Relaxed structures: I4/mmm BaO2(001) on Pnnm RuP2(101)

5 cells of BaO2(001) on 2 of RuP2(101), with [2-10] along [11-1]; the film is strained by −1.7% and −2.1% in the plane and +1.2% along its normal. The learned potential PET-MAD placed the film on the substrate, for up to three pairs of terminations. DFT then relaxed up to 6 Å on each side of the interface, with the rest of the substrate held and the rest of the film rigid, and the same atoms of each slab alone.

The strained slab of I4/mmm BaO2(001) alone (30 Ba and 60 O atoms), relaxed in r2SCAN+rVV10:
90
Lattice="5.8654 5.8914 0 -5.8654 5.8914 0 0 0 32" pbc="T T F"
O 1.675 1.86 6.656
O -1.844 3.038 6.656
O 2.848 5.395 6.657
O -0.671 6.573 6.656
O 0.502 10.108 6.656
Ba -0.671 0.681 7.426
Ba 0.502 4.216 7.426
Ba -3.017 5.394 7.426
Ba 1.675 7.751 7.427
Ba -1.844 8.929 7.426
O 1.675 1.86 8.147
O -1.844 3.039 8.148
O 2.848 5.395 8.147
O -0.671 6.573 8.148
O 0.502 10.108 8.148
O -0.67 0.686 10.097
O 0.503 4.22 10.097
O -3.016 5.399 10.096
O 1.676 7.755 10.097
O -1.843 8.933 10.097
Ba 1.676 1.863 10.835
Ba -1.843 3.041 10.835
Ba 2.85 5.398 10.835
Ba -0.67 6.576 10.835
Ba 0.503 10.111 10.835
O -0.669 0.686 11.577
O 0.504 4.22 11.577
O -3.015 5.399 11.577
O 1.677 7.755 11.577
O -1.842 8.934 11.577
O 1.677 1.864 13.531
O -1.842 3.042 13.531
O 2.85 5.399 13.531
O -0.669 6.577 13.531
O 0.504 10.112 13.531
Ba -0.669 0.687 14.277
Ba 0.504 4.221 14.277
Ba -3.016 5.4 14.277
Ba 1.677 7.756 14.277
Ba -1.843 8.934 14.277
O 1.677 1.864 15.023
O -1.842 3.042 15.023
O 2.85 5.399 15.023
O -0.669 6.577 15.023
O 0.504 10.112 15.023
O -0.669 0.685 16.978
O 0.504 4.22 16.978
O -3.015 5.399 16.978
O 1.677 7.755 16.978
O -1.842 8.933 16.978
Ba 1.677 1.865 17.724
Ba -1.843 3.043 17.724
Ba 2.85 5.4 17.724
Ba -0.669 6.578 17.724
Ba 0.504 10.113 17.724
O -0.669 0.686 18.47
O 0.504 4.22 18.47
O -3.015 5.399 18.47
O 1.677 7.755 18.47
O -1.842 8.934 18.47
O 1.677 1.864 20.424
O -1.842 3.042 20.424
O 2.85 5.399 20.424
O -0.669 6.577 20.424
O 0.504 10.112 20.424
Ba -0.672 0.683 21.157
Ba 0.501 4.218 21.157
Ba -3.018 5.396 21.157
Ba 1.674 7.753 21.157
Ba -1.845 8.931 21.157
O 1.675 1.866 21.904
O -1.844 3.044 21.904
O 2.848 5.401 21.904
O -0.671 6.579 21.904
O 0.502 10.114 21.904
O -0.674 0.679 23.838
O 0.499 4.214 23.838
O -3.02 5.392 23.838
O 1.672 7.748 23.838
O -1.847 8.927 23.838
Ba 1.673 1.854 24.573
Ba -1.846 3.032 24.573
Ba 2.846 5.389 24.573
Ba -0.673 6.567 24.573
Ba 0.5 10.102 24.573
O -0.671 0.677 25.331
O 0.502 4.212 25.331
O -3.018 5.391 25.331
O 1.675 7.747 25.331
O -1.845 8.925 25.331
